Relaxed surfaces of KHf2Se4 (P21/m)

Miller indices refer to the conventional cell with roughly a = 6.5 Å, b = 7.5 Å, c = 8.3 Å, beta = 104.7°. A slab's termination, or an adsorbate's site, needn't be the most stable one. Unless it was free, the lattice is the bulk crystal's, which may come from another functional.

A (12-1) slab (16 Hf, 8 K and 32 Se atoms), relaxed in r2SCAN+rVV10:
56
Lattice="9.1445 0 0 -2.9459 13.6519 0 0 0 26.9691" pbc="T T F"
Se 0.883 1.654 7.937
Se 2.408 5.092 7.935
Se 5.625 11.864 7.857
Se 3.918 8.517 7.996
K 2.457 11.443 8.148
Hf 4.482 6.176 9.04
Hf 2.898 2.82 9.089
Hf 6.051 9.601 9.059
Hf -1.549 13.047 9.075
Se 3.878 0.343 9.413
Se 5.389 3.712 9.383
Se 6.952 7.111 9.357
Se -0.584 10.54 9.387
K 0.969 7.573 9.583
K 8.193 2.577 10.485
Se 3.708 6.565 11.407
Se 5.269 9.935 11.431
Se 2.142 3.169 11.484
Se -2.327 13.391 11.456
Hf 4.666 4.074 12.043
Hf 6.24 7.453 12.038
Hf 3.137 0.66 12.058
Hf -1.356 10.864 12.052
Se 5.578 1.623 12.47
Se 7.122 5.006 12.482
Se -0.462 8.405 12.484
Se 1.053 11.83 12.484
K 4.133 12.483 12.923
K 2.219 7.255 14.046
Se 2.176 1.081 14.488
Se 3.72 4.464 14.499
Se 5.299 7.909 14.485
Se -2.331 11.333 14.485
Hf 4.632 2.012 14.926
Hf 6.16 5.426 14.911
Hf -1.436 8.874 14.917
Hf 0.112 12.285 14.931
Se 7.156 2.918 15.485
Se -0.465 6.347 15.513
Se 1.084 9.803 15.538
Se 2.644 13.173 15.562
K 1.105 3.51 16.484
K 5.383 12.166 17.386
Se 3.909 2.374 17.586
Se 5.42 5.744 17.556
Se 6.936 9.198 17.582
Se -0.6 12.627 17.612
Hf 6.4 3.266 17.88
Hf -1.244 6.691 17.894
Hf 0.301 10.138 17.91
Hf 1.87 13.562 17.929
K 3.895 8.295 18.821
Se 6.89 0.994 19.034
Se -0.73 4.433 19.032
Se 2.434 11.221 18.973
Se 0.727 7.875 19.113

A (001) slab (8 Hf, 4 K and 16 Se atoms), relaxed in r2SCAN+rVV10:
28
Lattice="6.4935 0 0 0 7.4922 0 0 0 31.5409" pbc="T T F"
K 3.292 5.619 8.057
Se 2.177 0.037 10.162
Se 5.438 1.873 10.153
Se 2.177 3.709 10.162
Se 5.487 5.619 10.174
Hf 4.357 0.021 11.743
Hf 4.357 3.725 11.743
Hf 1.151 5.619 11.745
Hf 1.08 1.873 11.763
Se 3.243 1.873 13.331
Se 0.028 3.764 13.341
Se 3.309 5.619 13.322
Se 0.028 7.474 13.341
K 5.355 1.873 15.726
K 1.245 5.619 15.815
Se 0.079 0.018 18.2
Se 3.292 1.873 18.219
Se 0.079 3.728 18.2
Se 3.358 5.619 18.21
Hf 5.449 1.873 19.796
Hf 2.244 3.767 19.798
Hf 5.52 5.619 19.778
Hf 2.244 7.472 19.798
Se 1.114 1.873 21.367
Se 4.423 3.784 21.379
Se 1.163 5.619 21.388
Se 4.423 7.455 21.379
K 3.308 1.873 23.484

A (201) slab (16 Hf, 8 K and 32 Se atoms), relaxed in r2SCAN+rVV10:
56
Lattice="7.4922 0 0 0 19.3359 0 0 0 24.3377" pbc="T T F"
K 5.619 1.52 7.74
Se 1.873 17.558 7.818
Se 5.619 17.574 7.835
Se 3.761 7.872 7.903
Se 7.477 7.872 7.903
K 1.873 10.61 8.138
Se 1.873 13.986 8.112
Se 5.619 13.985 8.118
Se 0.017 4.286 8.216
Se 3.729 4.286 8.216
Hf 3.755 15.857 8.442
Hf 7.483 15.857 8.442
Hf 5.619 6.115 8.543
Hf 1.873 6.178 8.543
K 5.619 9.414 10.201
Se 0.02 11.973 10.674
Se 3.726 11.973 10.674
Se 5.619 2.328 10.835
Se 1.873 2.386 10.812
Hf 5.619 13.825 10.865
Hf 1.873 13.857 10.88
K 1.873 18.54 10.926
Hf 3.761 4.223 11
Hf 7.477 4.223 11
Se 1.873 6.236 11.049
Se 3.757 15.854 10.979
Se 7.482 15.854 10.979
Se 5.619 6.225 11.074
Se 1.873 10.142 13.263
Se 5.619 10.131 13.289
Hf 0.015 12.144 13.338
Hf 3.731 12.144 13.338
Se 0.011 0.513 13.358
Se 3.736 0.513 13.358
K 5.619 17.163 13.412
Hf 1.873 2.542 13.473
Hf 5.619 2.51 13.458
Se 1.873 14.039 13.503
Se 5.619 13.981 13.526
Se 3.766 4.394 13.664
Se 7.472 4.394 13.664
K 1.873 6.953 14.137
Hf 5.619 10.189 15.795
Hf 1.873 10.252 15.795
Hf 0.009 0.51 15.895
Hf 3.737 0.51 15.895
Se 3.763 12.081 16.122
Se 7.475 12.081 16.122
Se 1.873 2.382 16.22
Se 5.619 2.381 16.226
K 5.619 5.757 16.2
Se 0.015 8.495 16.435
Se 3.731 8.495 16.435
Se 1.873 18.129 16.502
Se 5.619 18.145 16.52
K 1.873 14.847 16.597

A (20-1) slab (16 Hf, 8 K and 32 Se atoms), relaxed in r2SCAN+rVV10:
56
Lattice="7.4922 0 0 0 16.2261 0 0 0 27.8392" pbc="T T F"
Se 5.619 1.771 7.624
Se 1.873 2.007 7.727
Se 3.775 10.174 7.722
Se 7.463 10.174 7.722
K 5.619 12.972 8.462
K 1.873 4.947 9.205
Hf 1.873 9.321 9.24
Hf 3.759 1.135 9.284
Hf 7.479 1.135 9.284
Hf 5.619 9.245 9.299
Se 0.031 7.628 10.277
Se 3.716 7.628 10.277
Se 1.873 15.766 10.323
Se 5.619 15.75 10.406
Se 3.747 2.889 11.122
Se 7.491 2.889 11.122
Se 1.873 10.953 11.135
Se 5.619 10.958 11.162
K 5.619 5.459 11.79
Hf 1.873 1.373 12.436
Hf 0.011 9.416 12.443
Hf 3.735 9.416 12.443
Hf 5.619 1.375 12.463
K 1.873 13.6 12.769
Se 1.873 7.909 13.553
Se 5.619 7.954 13.619
Se 0.005 16.11 13.589
Se 3.741 16.11 13.589
Se 1.873 3.291 14.22
Se 3.751 11.36 14.25
Se 7.487 11.36 14.25
Se 5.619 3.336 14.286
K 5.619 13.87 15.07
Hf 3.757 1.829 15.396
Hf 7.481 1.829 15.396
Hf 1.873 9.869 15.376
Hf 5.619 9.872 15.403
K 1.873 5.786 16.05
Se 1.873 0.286 16.677
Se 5.619 0.292 16.704
Se 0.001 8.355 16.717
Se 3.745 8.355 16.717
Se 1.873 11.721 17.433
Se 5.619 11.704 17.516
Se 3.777 3.617 17.562
Se 7.462 3.617 17.562
Hf 1.873 1.999 18.54
Hf 5.619 1.924 18.599
K 5.619 6.298 18.634
Hf 0.013 10.109 18.555
Hf 3.733 10.109 18.555
K 1.873 14.499 19.377
Se 0.029 1.071 20.117
Se 3.717 1.071 20.117
Se 5.619 9.238 20.112
Se 1.873 9.474 20.216

A (120) slab (16 Hf, 8 K and 32 Se atoms), relaxed in r2SCAN+rVV10:
56
Lattice="8.3129 0 0 -3.3259 14.6197 0 0 0 27.7989" pbc="T T F"
Se 5.801 1.382 7.723
Se 5.065 5.06 7.709
Se 4.323 8.677 7.656
Se 3.397 12.342 7.684
K 1.957 6.441 8.274
Hf 4.665 10.718 9.218
Hf 3.779 14.349 9.234
Hf 6.29 3.394 9.277
Hf 5.576 7.074 9.269
K 3.007 0.783 9.396
Se 0.002 1.929 10.236
Se -2.47 12.921 10.245
Se -0.748 5.574 10.265
Se -1.622 9.259 10.278
Se 3.895 6.698 11.11
Se 3.058 10.313 11.126
Se 4.664 3.044 11.181
Se 2.18 13.995 11.162
K 0.147 11.532 11.62
Hf 6.635 1.552 12.409
Hf 5.788 5.197 12.436
Hf 4.962 8.874 12.427
Hf 4.149 12.496 12.412
K 1.358 6.183 12.873
Se 0.21 0.034 13.5
Se -0.61 3.709 13.509
Se -1.483 7.385 13.538
Se -2.28 11.024 13.564
Se 2.278 12.086 14.235
Se 4.807 1.106 14.261
Se 3.934 4.782 14.29
Se 3.114 8.457 14.299
K 1.967 2.308 14.926
Hf 5.849 3.294 15.363
Hf 5.002 6.939 15.39
Hf 4.162 10.615 15.387
Hf 3.349 14.237 15.372
K -0.148 11.578 16.179
Se 6.973 5.447 16.618
Se 6.131 9.116 16.637
Se 7.742 1.793 16.688
Se 5.253 12.798 16.673
Se 4.072 2.917 17.534
Se 1.62 13.852 17.521
Se 3.322 6.562 17.563
Se 2.468 10.189 17.554
K 0.317 7.708 18.403
Hf 6.061 1.417 18.53
Hf 5.347 5.097 18.522
Hf 4.532 8.762 18.565
Hf 3.646 12.392 18.581
K 1.367 2.05 19.525
Se 6.572 3.431 20.09
Se 5.836 7.109 20.076
Se 4.914 10.769 20.115
Se 3.988 14.434 20.143

A (122) slab (20 Hf, 10 K and 40 Se atoms), relaxed in r2SCAN+rVV10:
70
Lattice="11.191 0 0 2.5455 14.7756 0 0 0 28.8224" pbc="T T F"
K 10.323 0.075 7.585
Se 4.166 10.745 8.032
Se 4.78 14.436 8.031
Se 3.712 7 8.055
Se 3.28 3.25 8.164
Hf 2.242 1.554 9.815
Hf 2.922 5.256 9.766
Hf 3.526 8.931 9.753
Hf 4.125 12.618 9.779
K 8.506 6.455 10.148
Se 10.957 1.992 10.201
Se 11.641 5.68 10.18
Se 12.269 9.352 10.228
Se 12.858 13.028 10.237
K 6.216 2.527 11.573
Se 3.834 6.95 11.597
Se 4.483 10.671 11.589
Se 5.098 14.388 11.602
Se 3.117 3.319 11.661
Hf 11.033 0.048 12.2
Hf 11.623 3.801 12.182
Hf 12.337 7.458 12.189
Hf 12.964 11.108 12.208
Se 8.474 0.467 12.491
Se 9.047 4.214 12.491
Se 10.425 11.573 12.525
K 7.282 12.152 12.467
Se 9.777 7.936 12.566
Se 0.647 1.848 13.956
Se 1.29 5.534 13.985
K 5.117 8.601 13.963
Se 1.975 9.192 14.02
Se 2.595 12.88 13.973
Hf 9.208 2.256 14.386
Hf 9.879 5.971 14.411
Hf 10.551 9.686 14.436
Hf 11.152 13.358 14.411
Se 6.593 2.749 14.802
Se 7.278 6.408 14.837
Se 8.518 13.837 14.85
K 3.45 3.34 14.86
Se 7.921 10.094 14.866
Se 9.334 0.368 16.297
Se 9.982 4.005 16.257
Se 10.712 7.727 16.332
Se 11.285 11.474 16.332
K 3.832 14.564 16.356
Hf 6.795 0.833 16.614
Hf 7.422 4.483 16.633
Hf 8.136 8.14 16.64
Hf 8.726 11.893 16.623
Se 4.085 1.27 17.233
Se 4.734 4.991 17.225
Se 5.451 8.622 17.162
K 2.352 9.414 17.249
Se 6.015 12.328 17.22
Se 7.49 2.59 18.594
Se 8.118 6.261 18.643
Se 8.802 9.95 18.621
Se 9.446 13.689 18.585
K 11.253 5.486 18.675
Hf 6.326 10.387 19.007
Hf 6.988 14.099 19.044
Hf 5.042 3.01 19.07
Hf 5.646 6.685 19.057
Se 5.287 8.691 20.658
Se 4.402 1.196 20.791
Se 4.856 4.941 20.768
Se 6.333 12.28 20.791
K 9.436 11.866 21.237

A (121) slab (16 Hf, 8 K and 32 Se atoms), relaxed in r2SCAN+rVV10:
56
Lattice="11.7863 0 0 2.2856 11.5988 0 0 0 28.0835" pbc="T T F"
K 2.757 1.874 7.31
Se 5.795 2.399 8.112
Se 3.153 4.982 8.091
Se 12.551 7.919 8.054
Se 10.171 10.864 8.062
Hf 2.048 6.575 9.824
Hf 11.46 9.472 9.792
Hf 6.868 0.782 9.865
Hf 4.514 3.762 9.951
K 8.833 5.013 10.468
Se 2.723 2.255 10.921
Se 12.097 5.133 10.964
Se 9.716 8.07 10.969
Se 7.368 10.964 10.958
Se 8.894 0.053 11.404
Se 4.126 5.885 11.424
Se 1.757 8.757 11.376
Se 6.559 2.952 11.497
K 0.252 0.307 11.799
Hf 4.623 1.391 12.735
Hf 2.226 4.303 12.74
Hf 11.667 7.221 12.73
Hf 9.3 10.122 12.729
K 4.234 8.29 13.49
Se 9.779 5.673 13.737
Se 12.109 2.763 13.777
Se 7.435 8.575 13.764
Se 5.011 11.448 13.755
Se 6.596 0.611 14.329
Se 4.172 3.483 14.319
Se 1.828 6.385 14.347
Se 11.285 9.296 14.306
K 7.373 3.769 14.594
Hf 9.381 7.756 15.344
Hf 6.984 10.668 15.348
Hf 2.307 1.936 15.355
Hf 11.726 4.837 15.354
K 9.07 0.153 16.284
Se 5.048 9.106 16.587
Se 0.427 0.407 16.679
Se 9.85 3.301 16.708
Se 7.481 6.173 16.66
Se 4.239 1.094 17.126
Se 1.891 3.989 17.115
Se 11.296 6.925 17.119
Se 8.884 9.804 17.163
K 2.774 7.045 17.615
Hf 7.094 8.296 18.133
Hf 4.739 11.276 18.218
Hf 11.934 2.586 18.291
Hf 9.559 5.483 18.259
Se 1.437 1.195 20.021
Se 10.843 4.139 20.03
Se 8.454 7.077 19.993
Se 5.813 9.659 19.971
K 8.851 10.184 20.774

A (11-1) slab (12 Hf, 6 K and 24 Se atoms), relaxed in r2SCAN+rVV10 with the first 14 atoms held:
42
Lattice="9.1445 0 0 3.0993 9.4177 0 0 0 28.4662" pbc="T T F"
Se 5.533 1.161 12.319
Hf 4.653 3.684 12.52
Se 3.765 6.21 12.766
K 11.375 9.021 13.345
Se 7.057 4.377 13.43
Hf 6.199 6.915 13.67
Se 2.241 0.034 13.91
K 10.167 4.808 13.995
Se 8.632 7.619 14.574
Hf 4.645 0.727 14.82
Se 3.765 3.25 15.02
Se 7.079 1.422 15.733
Hf 6.199 3.934 15.94
Se 5.319 6.446 16.147
Se 5.162 7.341 7.635
Se 1.022 2.568 7.734
K 8.448 7.304 8.286
Hf 1.885 0.293 8.442
Se 4.228 1.039 8.994
Se 2.099 5.857 9.302
Hf 2.928 3.442 9.374
Se 5.392 4.19 9.93
Hf 4.467 6.655 10.167
K 8.185 2.747 10.466
Se 3.687 9.207 10.571
Se 6.969 7.285 11.142
Hf 3.161 0.404 11.469
Se 2.159 2.922 11.736
Se 8.698 4.642 16.731
Hf 7.707 7.178 16.97
Se 3.887 0.298 17.373
Se 10.267 7.812 17.759
K 2.381 3.249 18.08
Hf 6.395 0.946 18.328
Se 5.506 3.442 18.549
K 4.196 8.355 18.672
Hf 7.974 4.157 19.106
Se 8.783 1.74 19.162
Se 6.767 6.558 19.495
Hf 9.126 7.287 19.976
Se 9.973 4.992 20.629
Se 5.873 0.202 20.82
